Relaxed structures from a DFT study of Al at the Σ17 (410)[001] symmetric tilt grain boundary in fcc Cu

They can include metastable forms and reference structures, such as a clean host or a free molecule. Learned potentials proposed many of the starting structures, and made any amorphous part.

A slab (AlCu161), relaxed in r2SCAN with the first 27 atoms held:
162
Lattice="5.3635 -7.3714 0 5.3635 7.3714 0 0 0 35.94" pbc="T T F"
Cu 3.577 -2.036 16.774
Cu 7.152 -2.036 16.774
Cu 5.364 5.335 16.774
Cu 1.789 -0.191 17.088
Cu 5.364 -0.191 17.088
Cu 8.94 -0.191 17.088
Cu 5.364 -5.777 17.466
Cu 3.577 1.594 17.466
Cu 7.152 1.594 17.466
Cu 3.577 -4.198 18.611
Cu 7.152 -4.198 18.611
Cu 1.789 -2.352 18.621
Cu 5.364 -2.352 18.621
Cu 8.94 -2.352 18.621
Cu 3.577 -0.542 18.62
Cu 7.152 -0.542 18.62
Cu 5.364 3.173 18.611
Cu 5.364 6.829 18.62
Cu 5.364 -5.769 19.77
Cu 3.577 1.602 19.77
Cu 7.152 1.602 19.77
Cu 1.789 -0.186 20.148
Cu 5.364 -0.186 20.148
Cu 8.94 -0.186 20.148
Cu 3.577 -2.028 20.471
Cu 7.152 -2.028 20.471
Cu 5.364 5.343 20.471
Cu 5.373 -6.64 6.466
Cu 3.587 0.724 6.464
Cu 7.167 0.725 6.462
Cu 8.946 2.413 6.85
Cu 1.805 2.409 6.851
Cu 5.377 2.41 6.857
Al 5.378 -3.208 7.167
Cu 3.588 4.132 7.249
Cu 7.16 4.136 7.249
Cu 3.579 -1.507 7.612
Cu 7.175 -1.505 7.613
Cu 5.372 5.863 7.617
Cu 1.798 0.19 8.032
Cu 5.378 0.185 8.025
Cu 8.951 0.195 8.035
Cu 5.376 -5.4 8.534
Cu 3.593 1.97 8.528
Cu 7.159 1.972 8.527
Cu 3.58 -3.641 8.95
Cu 7.169 -3.641 8.949
Cu 5.375 3.731 8.943
Cu 1.795 -1.915 9.372
Cu 5.375 -1.912 9.38
Cu 8.955 -1.915 9.371
Cu 3.586 -0.2 9.811
Cu 7.163 -0.2 9.812
Cu 5.374 7.173 9.81
Cu 1.802 1.532 10.239
Cu 5.374 1.525 10.243
Cu 8.945 1.531 10.24
Cu 5.373 -4.099 10.665
Cu 3.593 3.267 10.679
Cu 7.155 3.266 10.679
Cu 3.579 -2.369 11.112
Cu 7.165 -2.369 11.113
Cu 5.374 5.001 11.116
Cu 1.793 -0.632 11.549
Cu 8.951 -0.633 11.548
Cu 5.371 -0.634 11.556
Cu 5.371 -6.265 11.987
Cu 3.581 1.1 11.99
Cu 7.159 1.1 11.991
Cu 3.583 -4.54 12.416
Cu 7.158 -4.54 12.416
Cu 5.37 2.827 12.423
Cu 5.37 -2.815 12.838
Cu 3.583 4.558 12.842
Cu 7.156 4.559 12.842
Cu 3.579 -1.081 13.275
Cu 7.16 -1.081 13.275
Cu 5.369 6.294 13.276
Cu 1.79 0.665 13.718
Cu 5.368 0.665 13.72
Cu 8.945 0.666 13.719
Cu 5.368 -4.958 14.173
Cu 3.578 2.413 14.17
Cu 7.158 2.414 14.17
Cu 3.58 -3.239 14.589
Cu 7.154 -3.24 14.589
Cu 5.367 4.133 14.588
Cu 1.792 -1.538 15.008
Cu 5.367 -1.537 15.005
Cu 8.943 -1.538 15.008
Cu 5.366 -7.163 15.418
Cu 3.578 0.208 15.416
Cu 7.154 0.208 15.416
Cu 1.79 2.019 15.88
Cu 5.365 2.021 15.879
Cu 8.941 2.02 15.881
Cu 5.365 -3.648 16.421
Cu 3.576 3.722 16.42
Cu 7.153 3.723 16.42
Cu 5.365 -3.642 20.823
Cu 3.577 3.729 20.822
Cu 7.152 3.73 20.822
Cu 1.79 2.025 21.356
Cu 5.365 2.025 21.356
Cu 8.941 2.025 21.356
Cu 5.365 -7.158 21.819
Cu 3.577 0.213 21.819
Cu 7.153 0.213 21.819
Cu 1.789 -1.532 22.236
Cu 5.365 -1.532 22.236
Cu 8.94 -1.532 22.236
Cu 3.577 -3.233 22.648
Cu 7.153 -3.233 22.648
Cu 5.365 4.138 22.649
Cu 5.365 -4.95 23.064
Cu 3.578 2.421 23.064
Cu 7.153 2.421 23.064
Cu 1.791 0.674 23.515
Cu 5.367 0.673 23.515
Cu 8.942 0.673 23.515
Cu 3.58 -1.072 23.968
Cu 7.155 -1.072 23.968
Cu 5.367 6.299 23.967
Cu 5.369 -2.804 24.404
Cu 3.581 4.567 24.404
Cu 7.157 4.567 24.404
Cu 3.582 -4.525 24.816
Cu 7.158 -4.525 24.816
Cu 5.37 2.846 24.817
Cu 5.37 -6.253 25.243
Cu 3.582 1.119 25.244
Cu 7.158 1.119 25.243
Cu 1.794 -0.624 25.692
Cu 5.37 -0.624 25.692
Cu 8.946 -0.624 25.692
Cu 3.583 -2.36 26.141
Cu 7.158 -2.36 26.141
Cu 5.371 5.011 26.141
Cu 5.371 -4.078 26.574
Cu 3.583 3.293 26.574
Cu 7.158 3.293 26.574
Cu 1.794 1.575 26.982
Cu 5.37 1.575 26.982
Cu 8.945 1.575 26.982
Cu 3.582 -0.177 27.398
Cu 7.158 -0.177 27.398
Cu 5.37 7.194 27.398
Cu 1.794 -1.97 27.905
Cu 5.37 -1.969 27.904
Cu 8.946 -1.97 27.904
Cu 3.582 -3.678 28.324
Cu 7.158 -3.678 28.324
Cu 5.37 3.693 28.325
Cu 5.37 -5.402 28.68
Cu 3.582 1.969 28.681
Cu 7.157 1.969 28.68
Cu 1.794 0.256 29.069
Cu 5.37 0.256 29.069
Cu 8.946 0.255 29.069
Cu 3.582 -1.431 29.457
Cu 7.158 -1.431 29.457
Cu 5.37 5.94 29.458

A slab (AlCu161), relaxed in r2SCAN with the first 27 atoms held:
162
Lattice="5.3635 -7.3714 0 5.3635 7.3714 0 0 0 35.94" pbc="T T F"
Cu 3.577 -2.036 16.774
Cu 7.152 -2.036 16.774
Cu 5.364 5.335 16.774
Cu 1.789 -0.191 17.088
Cu 5.364 -0.191 17.088
Cu 8.94 -0.191 17.088
Cu 5.364 -5.777 17.466
Cu 3.577 1.594 17.466
Cu 7.152 1.594 17.466
Cu 3.577 -4.198 18.611
Cu 7.152 -4.198 18.611
Cu 1.789 -2.352 18.621
Cu 5.364 -2.352 18.621
Cu 8.94 -2.352 18.621
Cu 3.577 -0.542 18.62
Cu 7.152 -0.542 18.62
Cu 5.364 3.173 18.611
Cu 5.364 6.829 18.62
Cu 5.364 -5.769 19.77
Cu 3.577 1.602 19.77
Cu 7.152 1.602 19.77
Cu 1.789 -0.186 20.148
Cu 5.364 -0.186 20.148
Cu 8.94 -0.186 20.148
Cu 3.577 -2.028 20.471
Cu 7.152 -2.028 20.471
Cu 5.364 5.343 20.471
Cu 5.362 -6.655 6.471
Cu 3.601 0.717 6.47
Cu 7.165 0.721 6.472
Al 1.801 2.436 6.761
Cu 5.38 2.411 6.858
Cu 8.948 2.414 6.857
Cu 5.363 -3.229 7.251
Cu 3.6 4.14 7.252
Cu 7.161 4.136 7.26
Cu 3.585 -1.515 7.626
Cu 7.165 -1.523 7.606
Cu 5.376 5.857 7.627
Cu 1.8 0.187 8.028
Cu 5.384 0.179 8.036
Cu 8.944 0.182 8.038
Cu 5.364 -5.393 8.538
Cu 3.6 1.976 8.538
Cu 7.164 1.975 8.529
Cu 7.163 -3.645 8.947
Cu 3.582 -3.641 8.953
Cu 5.379 3.73 8.954
Cu 1.799 -1.917 9.374
Cu 5.376 -1.92 9.374
Cu 8.951 -1.92 9.374
Cu 3.59 -0.198 9.805
Cu 7.163 -0.206 9.811
Cu 5.371 7.173 9.805
Cu 1.797 1.534 10.223
Cu 5.383 1.528 10.248
Cu 8.942 1.528 10.249
Cu 5.368 -4.1 10.681
Cu 3.59 3.271 10.681
Cu 7.162 3.268 10.684
Cu 3.583 -2.367 11.117
Cu 7.16 -2.372 11.115
Cu 5.375 5.003 11.116
Cu 1.796 -0.629 11.543
Cu 5.37 -0.637 11.549
Cu 8.95 -0.638 11.548
Cu 5.372 -6.27 11.985
Cu 3.581 1.101 11.985
Cu 7.158 1.097 11.996
Cu 3.582 -4.541 12.422
Cu 7.158 -4.544 12.412
Cu 5.37 2.83 12.421
Cu 5.369 -2.813 12.845
Cu 3.582 4.558 12.845
Cu 7.157 4.562 12.845
Cu 3.579 -1.079 13.277
Cu 7.157 -1.081 13.275
Cu 5.371 6.292 13.278
Cu 1.792 0.665 13.719
Cu 5.365 0.664 13.716
Cu 8.946 0.665 13.716
Cu 5.369 -4.959 14.172
Cu 3.579 2.412 14.171
Cu 7.155 2.414 14.171
Cu 3.58 -3.24 14.591
Cu 7.155 -3.242 14.587
Cu 5.366 4.131 14.591
Cu 1.792 -1.538 15.01
Cu 5.367 -1.537 15.008
Cu 8.942 -1.537 15.007
Cu 5.366 -7.164 15.418
Cu 3.578 0.207 15.418
Cu 7.154 0.208 15.416
Cu 1.79 2.019 15.881
Cu 5.365 2.018 15.879
Cu 8.941 2.019 15.879
Cu 5.365 -3.649 16.421
Cu 3.577 3.723 16.42
Cu 7.153 3.723 16.421
Cu 5.364 -3.642 20.822
Cu 3.577 3.729 20.822
Cu 7.152 3.73 20.82
Cu 1.789 2.025 21.355
Cu 5.365 2.025 21.355
Cu 8.941 2.025 21.355
Cu 5.365 -7.159 21.818
Cu 3.577 0.213 21.818
Cu 7.153 0.213 21.818
Cu 1.789 -1.533 22.235
Cu 5.365 -1.533 22.235
Cu 8.941 -1.532 22.235
Cu 3.577 -3.234 22.648
Cu 7.152 -3.234 22.647
Cu 5.365 4.137 22.648
Cu 5.365 -4.951 23.063
Cu 3.578 2.42 23.062
Cu 7.153 2.42 23.062
Cu 1.791 0.673 23.513
Cu 5.367 0.672 23.513
Cu 8.942 0.673 23.513
Cu 3.58 -1.073 23.966
Cu 7.155 -1.073 23.965
Cu 5.368 6.298 23.966
Cu 5.369 -2.806 24.402
Cu 3.581 4.566 24.402
Cu 7.157 4.566 24.402
Cu 3.582 -4.527 24.815
Cu 7.158 -4.526 24.814
Cu 5.37 2.845 24.815
Cu 5.37 -6.254 25.241
Cu 3.583 1.117 25.241
Cu 7.158 1.117 25.241
Cu 1.795 -0.626 25.69
Cu 5.371 -0.625 25.69
Cu 8.946 -0.625 25.69
Cu 3.583 -2.362 26.139
Cu 7.159 -2.362 26.139
Cu 5.371 5.009 26.139
Cu 5.371 -4.08 26.572
Cu 3.583 3.291 26.572
Cu 7.159 3.291 26.572
Cu 1.794 1.573 26.979
Cu 5.37 1.573 26.98
Cu 8.946 1.573 26.98
Cu 3.582 -0.179 27.395
Cu 7.158 -0.178 27.396
Cu 5.37 7.193 27.396
Cu 1.794 -1.971 27.901
Cu 5.37 -1.971 27.901
Cu 8.946 -1.971 27.901
Cu 3.583 -3.68 28.322
Cu 7.158 -3.68 28.321
Cu 5.37 3.691 28.321
Cu 5.37 -5.404 28.677
Cu 3.582 1.967 28.677
Cu 7.158 1.967 28.678
Cu 1.795 0.254 29.066
Cu 5.37 0.254 29.066
Cu 8.947 0.254 29.067
Cu 3.582 -1.433 29.454
Cu 7.158 -1.433 29.454
Cu 5.37 5.939 29.455

A slab (AlCu162), relaxed in r2SCAN with the first 27 atoms held:
163
Lattice="5.3635 -7.3714 0 5.3635 7.3714 0 0 0 35.94" pbc="T T F"
Cu 3.577 -2.036 16.774
Cu 7.152 -2.036 16.774
Cu 5.364 5.335 16.774
Cu 1.789 -0.191 17.088
Cu 5.364 -0.191 17.088
Cu 8.94 -0.191 17.088
Cu 5.364 -5.777 17.466
Cu 3.577 1.594 17.466
Cu 7.152 1.594 17.466
Cu 3.577 -4.198 18.611
Cu 7.152 -4.198 18.611
Cu 1.789 -2.352 18.621
Cu 5.364 -2.352 18.621
Cu 8.94 -2.352 18.621
Cu 3.577 -0.542 18.62
Cu 7.152 -0.542 18.62
Cu 5.364 3.173 18.611
Cu 5.364 6.829 18.62
Cu 5.364 -5.769 19.77
Cu 3.577 1.602 19.77
Cu 7.152 1.602 19.77
Cu 1.789 -0.186 20.148
Cu 5.364 -0.186 20.148
Cu 8.94 -0.186 20.148
Cu 3.577 -2.028 20.471
Cu 7.152 -2.028 20.471
Cu 5.364 5.343 20.471
Al 5.371 -1.025 6.034
Cu 5.372 -6.636 6.468
Cu 3.587 0.687 6.457
Cu 7.162 0.685 6.456
Cu 1.808 2.414 6.847
Cu 5.375 2.393 6.838
Cu 8.939 2.414 6.846
Cu 5.373 -3.23 7.177
Cu 3.608 4.108 7.243
Cu 7.138 4.111 7.242
Cu 3.526 -1.536 7.586
Cu 7.222 -1.538 7.582
Cu 5.373 5.859 7.62
Cu 1.782 0.205 8.039
Cu 8.964 0.204 8.04
Cu 5.376 0.258 8.138
Cu 5.372 -5.374 8.519
Cu 3.574 1.981 8.534
Cu 7.177 1.982 8.534
Cu 3.589 -3.641 8.94
Cu 7.157 -3.641 8.938
Cu 5.375 3.716 8.942
Cu 1.789 -1.923 9.366
Cu 5.374 -1.919 9.361
Cu 8.959 -1.924 9.364
Cu 3.573 -0.201 9.801
Cu 7.174 -0.202 9.803
Cu 5.373 7.177 9.812
Cu 1.79 1.535 10.248
Cu 8.955 1.535 10.249
Cu 5.373 1.55 10.273
Cu 5.372 -4.097 10.67
Cu 3.58 3.273 10.684
Cu 7.164 3.271 10.684
Cu 3.582 -2.368 11.105
Cu 7.16 -2.368 11.106
Cu 5.373 4.995 11.115
Cu 1.793 -0.637 11.544
Cu 5.37 -0.634 11.546
Cu 8.95 -0.639 11.543
Cu 5.37 -6.266 11.994
Cu 3.577 1.1 11.987
Cu 7.161 1.099 11.987
Cu 3.584 -4.537 12.422
Cu 7.155 -4.537 12.421
Cu 5.37 2.836 12.432
Cu 5.369 -2.81 12.837
Cu 3.578 4.558 12.845
Cu 7.16 4.56 12.847
Cu 3.579 -1.079 13.273
Cu 7.158 -1.08 13.273
Cu 5.367 6.292 13.27
Cu 1.791 0.664 13.717
Cu 5.367 0.665 13.72
Cu 8.944 0.664 13.718
Cu 5.367 -4.958 14.174
Cu 3.578 2.411 14.169
Cu 7.157 2.411 14.169
Cu 3.583 -3.239 14.591
Cu 7.151 -3.239 14.591
Cu 5.366 4.135 14.593
Cu 1.791 -1.538 15.008
Cu 5.366 -1.536 15.003
Cu 8.942 -1.537 15.009
Cu 5.366 -7.165 15.416
Cu 3.578 0.207 15.418
Cu 7.153 0.207 15.417
Cu 1.79 2.019 15.88
Cu 5.366 2.021 15.882
Cu 8.941 2.018 15.879
Cu 5.365 -3.648 16.424
Cu 3.576 3.722 16.416
Cu 7.154 3.722 16.416
Cu 5.364 -3.642 20.82
Cu 3.578 3.73 20.821
Cu 7.151 3.73 20.821
Cu 1.79 2.025 21.355
Cu 5.365 2.025 21.356
Cu 8.94 2.025 21.355
Cu 5.365 -7.157 21.82
Cu 3.578 0.213 21.818
Cu 7.152 0.214 21.819
Cu 1.789 -1.531 22.236
Cu 5.365 -1.532 22.236
Cu 8.94 -1.531 22.236
Cu 3.577 -3.233 22.648
Cu 7.153 -3.233 22.648
Cu 5.365 4.139 22.65
Cu 5.366 -4.95 23.063
Cu 3.578 2.422 23.065
Cu 7.153 2.422 23.064
Cu 1.792 0.674 23.515
Cu 5.367 0.674 23.515
Cu 8.942 0.675 23.514
Cu 3.581 -1.071 23.968
Cu 7.155 -1.071 23.968
Cu 5.368 6.3 23.967
Cu 5.369 -2.804 24.404
Cu 3.581 4.568 24.404
Cu 7.158 4.568 24.404
Cu 3.583 -4.524 24.816
Cu 7.158 -4.525 24.817
Cu 5.37 2.847 24.817
Cu 5.37 -6.252 25.242
Cu 3.583 1.119 25.244
Cu 7.158 1.12 25.244
Cu 1.795 -0.623 25.692
Cu 5.371 -0.623 25.693
Cu 8.946 -0.623 25.692
Cu 3.584 -2.359 26.142
Cu 7.158 -2.359 26.142
Cu 5.371 5.012 26.141
Cu 5.371 -4.078 26.574
Cu 3.583 3.294 26.574
Cu 7.16 3.293 26.574
Cu 1.795 1.576 26.982
Cu 5.37 1.575 26.982
Cu 8.946 1.576 26.982
Cu 3.583 -0.176 27.399
Cu 7.158 -0.176 27.398
Cu 5.371 7.196 27.398
Cu 1.796 -1.969 27.904
Cu 5.37 -1.969 27.905
Cu 8.946 -1.969 27.904
Cu 3.583 -3.677 28.325
Cu 7.159 -3.677 28.325
Cu 5.371 3.694 28.324
Cu 5.37 -5.402 28.68
Cu 3.583 1.971 28.681
Cu 7.158 1.97 28.681
Cu 1.796 0.256 29.069
Cu 5.371 0.257 29.07
Cu 8.946 0.256 29.069
Cu 3.584 -1.43 29.459
Cu 7.158 -1.43 29.458
Cu 5.371 5.941 29.456

A slab (AlCu161), relaxed in r2SCAN with the first 27 atoms held:
162
Lattice="5.3635 -7.3714 0 5.3635 7.3714 0 0 0 35.94" pbc="T T F"
Cu 3.577 -2.036 16.774
Cu 7.152 -2.036 16.774
Cu 5.364 5.335 16.774
Cu 1.789 -0.191 17.088
Cu 5.364 -0.191 17.088
Cu 8.94 -0.191 17.088
Cu 5.364 -5.777 17.466
Cu 3.577 1.594 17.466
Cu 7.152 1.594 17.466
Cu 3.577 -4.198 18.611
Cu 7.152 -4.198 18.611
Cu 1.789 -2.352 18.621
Cu 5.364 -2.352 18.621
Cu 8.94 -2.352 18.621
Cu 3.577 -0.542 18.62
Cu 7.152 -0.542 18.62
Cu 5.364 3.173 18.611
Cu 5.364 6.829 18.62
Cu 5.364 -5.769 19.77
Cu 3.577 1.602 19.77
Cu 7.152 1.602 19.77
Cu 1.789 -0.186 20.148
Cu 5.364 -0.186 20.148
Cu 8.94 -0.186 20.148
Cu 3.577 -2.028 20.471
Cu 7.152 -2.028 20.471
Cu 5.364 5.343 20.471
Cu 3.579 0.729 6.45
Cu 7.172 0.73 6.449
Cu 5.374 -6.641 6.456
Cu 1.804 2.415 6.842
Cu 5.375 2.411 6.838
Cu 8.945 2.416 6.841
Cu 5.375 -3.242 7.223
Cu 3.597 4.13 7.24
Cu 7.151 4.13 7.24
Cu 3.568 -1.511 7.59
Cu 7.181 -1.51 7.589
Cu 5.373 5.865 7.607
Cu 1.795 0.2 8.021
Cu 5.375 0.198 8.002
Cu 8.953 0.203 8.022
Cu 5.375 -5.389 8.516
Cu 3.591 1.975 8.515
Cu 7.16 1.976 8.515
Cu 3.572 -3.646 8.931
Cu 7.178 -3.645 8.932
Cu 5.374 3.728 8.936
Al 5.374 -1.914 9.349
Cu 1.789 -1.912 9.357
Cu 8.959 -1.911 9.357
Cu 3.574 -0.185 9.805
Cu 7.173 -0.183 9.806
Cu 5.374 7.184 9.803
Cu 1.797 1.537 10.239
Cu 5.374 1.531 10.237
Cu 8.949 1.537 10.24
Cu 5.374 -4.107 10.673
Cu 3.592 3.265 10.673
Cu 7.156 3.263 10.673
Cu 3.572 -2.373 11.108
Cu 7.172 -2.371 11.108
Cu 5.373 5.001 11.107
Cu 1.791 -0.633 11.545
Cu 8.952 -0.634 11.545
Cu 5.372 -0.632 11.554
Cu 5.37 -6.27 11.991
Cu 3.582 1.101 11.994
Cu 7.159 1.099 11.995
Cu 3.58 -4.542 12.419
Cu 7.161 -4.542 12.419
Cu 5.37 2.826 12.42
Cu 5.369 -2.815 12.843
Cu 3.586 4.555 12.842
Cu 7.152 4.556 12.842
Cu 3.577 -1.082 13.273
Cu 7.161 -1.082 13.273
Cu 5.369 6.291 13.274
Cu 1.791 0.664 13.719
Cu 5.367 0.663 13.723
Cu 8.946 0.665 13.719
Cu 5.368 -4.958 14.172
Cu 3.58 2.411 14.173
Cu 7.156 2.412 14.173
Cu 3.578 -3.24 14.589
Cu 7.156 -3.24 14.589
Cu 5.367 4.13 14.591
Cu 1.79 -1.538 15.007
Cu 5.367 -1.538 15.006
Cu 8.944 -1.538 15.007
Cu 5.366 -7.164 15.418
Cu 3.577 0.206 15.417
Cu 7.155 0.207 15.417
Cu 1.79 2.02 15.88
Cu 5.365 2.02 15.881
Cu 8.941 2.02 15.88
Cu 5.365 -3.648 16.42
Cu 3.577 3.723 16.421
Cu 7.153 3.723 16.422
Cu 5.364 -3.642 20.822
Cu 3.576 3.729 20.822
Cu 7.152 3.73 20.822
Cu 1.789 2.025 21.356
Cu 5.365 2.025 21.356
Cu 8.941 2.025 21.355
Cu 5.365 -7.158 21.819
Cu 3.577 0.213 21.819
Cu 7.153 0.213 21.819
Cu 1.789 -1.532 22.236
Cu 5.365 -1.532 22.235
Cu 8.94 -1.532 22.236
Cu 3.577 -3.233 22.648
Cu 7.152 -3.233 22.648
Cu 5.364 4.138 22.648
Cu 5.365 -4.95 23.064
Cu 3.577 2.421 23.063
Cu 7.153 2.421 23.063
Cu 1.791 0.673 23.514
Cu 5.366 0.673 23.514
Cu 8.942 0.673 23.514
Cu 3.579 -1.072 23.967
Cu 7.155 -1.072 23.967
Cu 5.367 6.299 23.967
Cu 5.368 -2.804 24.403
Cu 3.581 4.567 24.403
Cu 7.156 4.567 24.403
Cu 3.582 -4.525 24.815
Cu 7.157 -4.525 24.816
Cu 5.37 2.846 24.815
Cu 5.37 -6.253 25.243
Cu 3.582 1.118 25.242
Cu 7.157 1.119 25.242
Cu 1.794 -0.624 25.691
Cu 5.37 -0.624 25.691
Cu 8.946 -0.624 25.691
Cu 3.582 -2.361 26.14
Cu 7.158 -2.361 26.14
Cu 5.37 5.011 26.14
Cu 5.37 -4.079 26.572
Cu 3.583 3.292 26.573
Cu 7.158 3.292 26.573
Cu 1.794 1.574 26.98
Cu 5.37 1.574 26.98
Cu 8.945 1.574 26.98
Cu 3.582 -0.177 27.397
Cu 7.158 -0.177 27.397
Cu 5.37 7.194 27.397
Cu 1.794 -1.97 27.903
Cu 5.369 -1.97 27.903
Cu 8.945 -1.97 27.903
Cu 3.582 -3.679 28.322
Cu 7.158 -3.679 28.322
Cu 5.37 3.693 28.322
Cu 5.369 -5.402 28.678
Cu 3.581 1.969 28.678
Cu 7.157 1.969 28.678
Cu 1.794 0.255 29.067
Cu 5.37 0.255 29.067
Cu 8.946 0.255 29.067
Cu 3.582 -1.431 29.455
Cu 7.157 -1.432 29.455
Cu 5.37 5.94 29.456

A slab (AlCu161), relaxed in r2SCAN with the first 27 atoms held:
162
Lattice="5.3635 -7.3714 0 5.3635 7.3714 0 0 0 35.94" pbc="T T F"
Cu 3.577 -2.036 16.774
Cu 7.152 -2.036 16.774
Cu 5.364 5.335 16.774
Cu 1.789 -0.191 17.088
Cu 5.364 -0.191 17.088
Cu 8.94 -0.191 17.088
Cu 5.364 -5.777 17.466
Cu 3.577 1.594 17.466
Cu 7.152 1.594 17.466
Cu 3.577 -4.198 18.611
Cu 7.152 -4.198 18.611
Cu 1.789 -2.352 18.621
Cu 5.364 -2.352 18.621
Cu 8.94 -2.352 18.621
Cu 3.577 -0.542 18.62
Cu 7.152 -0.542 18.62
Cu 5.364 3.173 18.611
Cu 5.364 6.829 18.62
Cu 5.364 -5.769 19.77
Cu 3.577 1.602 19.77
Cu 7.152 1.602 19.77
Cu 1.789 -0.186 20.148
Cu 5.364 -0.186 20.148
Cu 8.94 -0.186 20.148
Cu 3.577 -2.028 20.471
Cu 7.152 -2.028 20.471
Cu 5.364 5.343 20.471
Cu 5.376 -6.643 6.443
Cu 3.605 0.718 6.455
Cu 7.146 0.718 6.454
Cu 1.826 2.419 6.829
Cu 5.375 2.419 6.85
Cu 8.925 2.419 6.829
Cu 5.375 -3.231 7.228
Cu 3.598 4.149 7.248
Cu 7.149 4.149 7.248
Cu 3.591 -1.516 7.603
Cu 7.16 -1.515 7.603
Cu 5.374 5.869 7.61
Cu 1.815 0.183 8.01
Cu 5.376 0.189 8.028
Cu 8.936 0.183 8.008
Al 5.376 -5.389 8.512
Cu 3.597 1.979 8.519
Cu 7.154 1.98 8.518
Cu 3.573 -3.632 8.936
Cu 7.175 -3.63 8.936
Cu 5.374 3.737 8.944
Cu 1.798 -1.911 9.367
Cu 5.376 -1.915 9.359
Cu 8.952 -1.91 9.367
Cu 3.591 -0.199 9.804
Cu 7.16 -0.2 9.803
Cu 5.374 7.172 9.805
Cu 1.809 1.531 10.237
Cu 5.375 1.531 10.242
Cu 8.939 1.53 10.237
Cu 5.373 -4.094 10.681
Cu 3.59 3.27 10.678
Cu 7.157 3.27 10.677
Cu 3.584 -2.37 11.109
Cu 7.162 -2.372 11.11
Cu 5.373 5.001 11.113
Cu 1.799 -0.636 11.546
Cu 5.372 -0.64 11.545
Cu 8.946 -0.637 11.546
Cu 5.37 -6.272 11.993
Cu 3.585 1.099 11.991
Cu 7.156 1.098 11.991
Cu 3.58 -4.543 12.418
Cu 7.16 -4.543 12.418
Cu 5.371 2.829 12.422
Cu 5.369 -2.813 12.847
Cu 3.582 4.559 12.843
Cu 7.157 4.559 12.843
Cu 3.582 -1.083 13.275
Cu 7.156 -1.083 13.274
Cu 5.369 6.291 13.274
Cu 1.794 0.663 13.717
Cu 5.368 0.661 13.718
Cu 8.942 0.663 13.717
Cu 5.368 -4.959 14.172
Cu 3.581 2.413 14.171
Cu 7.156 2.413 14.171
Cu 3.579 -3.242 14.589
Cu 7.156 -3.241 14.589
Cu 5.367 4.132 14.59
Cu 1.792 -1.537 15.007
Cu 5.367 -1.538 15.01
Cu 8.943 -1.537 15.007
Cu 5.366 -7.164 15.416
Cu 3.579 0.207 15.417
Cu 7.154 0.207 15.417
Cu 1.79 2.018 15.879
Cu 5.365 2.018 15.878
Cu 8.941 2.018 15.879
Cu 5.365 -3.648 16.421
Cu 3.577 3.723 16.42
Cu 7.153 3.723 16.421
Cu 5.364 -3.642 20.822
Cu 3.577 3.73 20.821
Cu 7.152 3.73 20.821
Cu 1.789 2.025 21.355
Cu 5.365 2.025 21.355
Cu 8.941 2.025 21.355
Cu 5.365 -7.158 21.819
Cu 3.577 0.213 21.818
Cu 7.153 0.213 21.818
Cu 1.789 -1.532 22.235
Cu 5.365 -1.532 22.235
Cu 8.941 -1.532 22.235
Cu 3.577 -3.234 22.648
Cu 7.153 -3.234 22.648
Cu 5.365 4.138 22.648
Cu 5.365 -4.951 23.063
Cu 3.578 2.42 23.063
Cu 7.153 2.421 23.063
Cu 1.791 0.673 23.514
Cu 5.366 0.673 23.513
Cu 8.942 0.673 23.514
Cu 3.58 -1.072 23.966
Cu 7.155 -1.072 23.966
Cu 5.367 6.299 23.966
Cu 5.369 -2.805 24.403
Cu 3.581 4.566 24.402
Cu 7.156 4.567 24.402
Cu 3.582 -4.526 24.815
Cu 7.158 -4.526 24.815
Cu 5.37 2.845 24.815
Cu 5.37 -6.253 25.242
Cu 3.582 1.118 25.242
Cu 7.157 1.118 25.242
Cu 1.795 -0.625 25.69
Cu 5.37 -0.625 25.69
Cu 8.946 -0.625 25.69
Cu 3.583 -2.361 26.139
Cu 7.158 -2.361 26.139
Cu 5.37 5.01 26.139
Cu 5.371 -4.08 26.572
Cu 3.583 3.292 26.572
Cu 7.159 3.292 26.572
Cu 1.794 1.574 26.979
Cu 5.37 1.574 26.98
Cu 8.945 1.574 26.979
Cu 3.582 -0.178 27.396
Cu 7.158 -0.178 27.396
Cu 5.37 7.193 27.396
Cu 1.794 -1.971 27.902
Cu 5.37 -1.971 27.902
Cu 8.945 -1.971 27.902
Cu 3.582 -3.679 28.321
Cu 7.158 -3.679 28.321
Cu 5.37 3.692 28.321
Cu 5.37 -5.403 28.677
Cu 3.582 1.968 28.678
Cu 7.157 1.968 28.678
Cu 1.795 0.254 29.066
Cu 5.37 0.254 29.067
Cu 8.946 0.254 29.066
Cu 3.582 -1.432 29.454
Cu 7.158 -1.432 29.454
Cu 5.37 5.939 29.455
